Relaxed structures from a DFT study of CHNHC adsorbed on Ru(10-11)

They can include metastable forms and reference structures, such as a clean host or a free molecule. Learned potentials proposed many of the starting structures, and made any amorphous part.

A slab (C2H2NRu56), relaxed in rev-vdW-DF2 with the first 28 atoms held:
61
Lattice="9.7555 0 0 -4.8777 9.4871 0 0 0 22.5" pbc="T T F"
Ru 3.493 0 6
Ru 8.371 1.355 6
Ru 3.493 2.711 6
Ru -1.385 4.066 6
Ru 3.493 5.421 6
Ru -1.385 6.777 6
Ru 3.493 8.132 6
Ru 0.866 0 6.343
Ru 5.743 1.355 6.343
Ru 0.866 2.711 6.343
Ru 5.744 4.066 6.343
Ru 0.866 5.421 6.343
Ru 5.744 6.777 6.343
Ru 0.866 8.132 6.343
Ru 7.241 0 8.058
Ru 2.363 1.355 8.058
Ru 7.241 2.711 8.058
Ru 2.363 4.066 8.058
Ru -2.515 5.421 8.058
Ru 2.363 6.777 8.058
Ru -2.515 8.132 8.058
Ru 4.614 0 8.401
Ru -0.264 1.355 8.401
Ru 4.614 2.711 8.401
Ru -0.264 4.066 8.401
Ru 4.614 5.421 8.401
Ru -0.264 6.777 8.401
Ru 4.614 8.132 8.401
Ru 6.095 1.365 10.129
Ru 6.091 4.065 10.137
Ru 1.23 5.438 10.134
Ru 1.211 8.142 10.15
Ru 1.228 0.009 10.153
Ru 1.247 2.712 10.15
Ru 6.08 6.779 10.156
Ru 8.355 0.008 10.485
Ru 3.476 1.334 10.458
Ru 8.355 2.72 10.458
Ru 3.466 4.072 10.484
Ru -1.41 5.418 10.482
Ru 3.47 6.786 10.499
Ru -1.416 8.126 10.494
Ru 4.996 0.018 12.142
Ru 4.976 2.704 12.136
Ru 5.005 5.403 12.15
Ru 0.119 6.798 12.142
Ru 5.012 8.128 12.148
Ru 0.145 1.323 12.194
Ru 0.156 4.103 12.182
Ru 2.358 5.495 12.431
Ru -2.545 6.763 12.424
Ru 2.328 8.155 12.419
Ru -2.508 9.456 12.446
Ru 7.203 1.339 12.467
Ru 2.375 2.723 12.516
Ru 7.224 4.085 12.482
C -1.127 2.674 13.22
C 0.988 3.313 13.939
N -0.102 2.361 14.151
H 1.306 3.835 14.855
H -0.254 1.826 15.017

A slab (C2H2NRu56), relaxed in rev-vdW-DF2 with the first 28 atoms held:
61
Lattice="9.7555 0 0 -4.8777 9.4871 0 0 0 22.5" pbc="T T F"
Ru 3.493 0 6
Ru 8.371 1.355 6
Ru 3.493 2.711 6
Ru -1.385 4.066 6
Ru 3.493 5.421 6
Ru -1.385 6.777 6
Ru 3.493 8.132 6
Ru 0.866 0 6.343
Ru 5.743 1.355 6.343
Ru 0.866 2.711 6.343
Ru 5.744 4.066 6.343
Ru 0.866 5.421 6.343
Ru 5.744 6.777 6.343
Ru 0.866 8.132 6.343
Ru 7.241 0 8.058
Ru 2.363 1.355 8.058
Ru 7.241 2.711 8.058
Ru 2.363 4.066 8.058
Ru -2.515 5.421 8.058
Ru 2.363 6.777 8.058
Ru -2.515 8.132 8.058
Ru 4.614 0 8.401
Ru -0.264 1.355 8.401
Ru 4.614 2.711 8.401
Ru -0.264 4.066 8.401
Ru 4.614 5.421 8.401
Ru -0.264 6.777 8.401
Ru 4.614 8.132 8.401
Ru 6.133 1.378 10.109
Ru 6.094 4.079 10.147
Ru 1.21 2.708 10.155
Ru 1.221 5.431 10.168
Ru 6.103 6.792 10.153
Ru 1.238 8.139 10.155
Ru -3.652 9.482 10.156
Ru 8.349 0.005 10.481
Ru 3.464 1.354 10.476
Ru -1.394 2.717 10.495
Ru 3.465 4.065 10.486
Ru -1.409 5.418 10.475
Ru 3.47 6.775 10.484
Ru -1.415 8.134 10.485
Ru 5.023 0.092 12.116
Ru 0.163 1.327 12.147
Ru 5.014 2.721 12.122
Ru 0.138 4.054 12.145
Ru 5.018 5.442 12.141
Ru 4.977 8.136 12.13
Ru 0.132 6.701 12.162
Ru 7.253 1.425 12.425
Ru 2.349 2.698 12.428
Ru 7.212 4.074 12.423
Ru 2.378 5.362 12.441
Ru -2.527 6.724 12.51
Ru 2.357 8.135 12.529
Ru 2.403 0.009 12.554
C 0.552 8.275 13.51
C -1.845 8.076 13.958
N -0.462 7.75 14.267
H -2.457 8 14.874
H -0.263 7.164 15.087

A slab (C2H2NRu56), relaxed in rev-vdW-DF2 with the first 28 atoms held:
61
Lattice="9.7555 0 0 -4.8777 9.4871 0 0 0 22.5" pbc="T T F"
Ru 3.493 0 6
Ru 8.371 1.355 6
Ru 3.493 2.711 6
Ru -1.385 4.066 6
Ru 3.493 5.421 6
Ru -1.385 6.777 6
Ru 3.493 8.132 6
Ru 0.866 0 6.343
Ru 5.743 1.355 6.343
Ru 0.866 2.711 6.343
Ru 5.744 4.066 6.343
Ru 0.866 5.421 6.343
Ru 5.744 6.777 6.343
Ru 0.866 8.132 6.343
Ru 7.241 0 8.058
Ru 2.363 1.355 8.058
Ru 7.241 2.711 8.058
Ru 2.363 4.066 8.058
Ru -2.515 5.421 8.058
Ru 2.363 6.777 8.058
Ru -2.515 8.132 8.058
Ru 4.614 0 8.401
Ru -0.264 1.355 8.401
Ru 4.614 2.711 8.401
Ru -0.264 4.066 8.401
Ru 4.614 5.421 8.401
Ru -0.264 6.777 8.401
Ru 4.614 8.132 8.401
Ru 1.207 0.004 10.15
Ru 1.23 2.708 10.132
Ru 6.092 4.076 10.138
Ru 6.096 6.778 10.128
Ru 6.082 1.367 10.157
Ru 1.248 5.43 10.151
Ru 1.226 8.136 10.155
Ru 8.335 0.015 10.494
Ru 3.469 1.355 10.499
Ru 8.345 2.72 10.482
Ru 3.466 4.066 10.483
Ru -1.4 5.42 10.457
Ru 3.476 6.805 10.458
Ru -1.4 8.133 10.489
Ru 0.123 1.349 12.14
Ru 4.979 5.436 12.134
Ru 4.995 8.125 12.141
Ru 5.008 0.02 12.153
Ru 5.008 2.739 12.152
Ru 0.158 4.045 12.184
Ru 0.139 6.823 12.194
Ru 7.212 1.374 12.425
Ru 2.361 2.651 12.432
Ru 2.365 8.177 12.444
Ru -2.55 9.473 12.419
Ru 7.224 4.055 12.488
Ru 2.377 5.423 12.515
Ru -2.553 6.801 12.462
C -1.127 5.464 13.225
C 0.992 4.841 13.94
N -0.106 5.779 14.156
H 1.317 4.32 14.855
H -0.258 6.314 15.022

A slab (C2H2NRu56), relaxed in rev-vdW-DF2 with the first 28 atoms held:
61
Lattice="9.7555 0 0 -4.8777 9.4871 0 0 0 22.5" pbc="T T F"
Ru 3.493 0 6
Ru 8.371 1.355 6
Ru 3.493 2.711 6
Ru -1.385 4.066 6
Ru 3.493 5.421 6
Ru -1.385 6.777 6
Ru 3.493 8.132 6
Ru 0.866 0 6.343
Ru 5.743 1.355 6.343
Ru 0.866 2.711 6.343
Ru 5.744 4.066 6.343
Ru 0.866 5.421 6.343
Ru 5.744 6.777 6.343
Ru 0.866 8.132 6.343
Ru 7.241 0 8.058
Ru 2.363 1.355 8.058
Ru 7.241 2.711 8.058
Ru 2.363 4.066 8.058
Ru -2.515 5.421 8.058
Ru 2.363 6.777 8.058
Ru -2.515 8.132 8.058
Ru 4.614 0 8.401
Ru -0.264 1.355 8.401
Ru 4.614 2.711 8.401
Ru -0.264 4.066 8.401
Ru 4.614 5.421 8.401
Ru -0.264 6.777 8.401
Ru 4.614 8.132 8.401
Ru 6.084 1.359 10.15
Ru 6.108 4.063 10.132
Ru 1.214 5.432 10.138
Ru 1.218 8.133 10.128
Ru 1.226 0.004 10.154
Ru 1.204 2.722 10.157
Ru 6.125 6.785 10.151
Ru 8.355 0.001 10.489
Ru 3.457 1.37 10.494
Ru 8.347 2.711 10.499
Ru 3.467 4.076 10.482
Ru -1.411 5.421 10.483
Ru 3.477 6.775 10.457
Ru -1.402 8.16 10.459
Ru 5 2.704 12.14
Ru 0.1 6.791 12.134
Ru 0.117 9.48 12.141
Ru 0.13 1.376 12.153
Ru 0.13 4.094 12.152
Ru 5.035 5.401 12.185
Ru 5.016 8.179 12.192
Ru 2.365 0.045 12.444
Ru 7.205 1.341 12.42
Ru 2.334 2.73 12.425
Ru 7.238 4.006 12.432
Ru 2.346 5.411 12.488
Ru -2.501 6.78 12.516
Ru 2.324 8.157 12.463
C 3.75 6.82 13.224
C 5.87 6.198 13.941
N 4.772 7.139 14.155
H 6.195 5.677 14.855
H 4.62 7.675 15.02
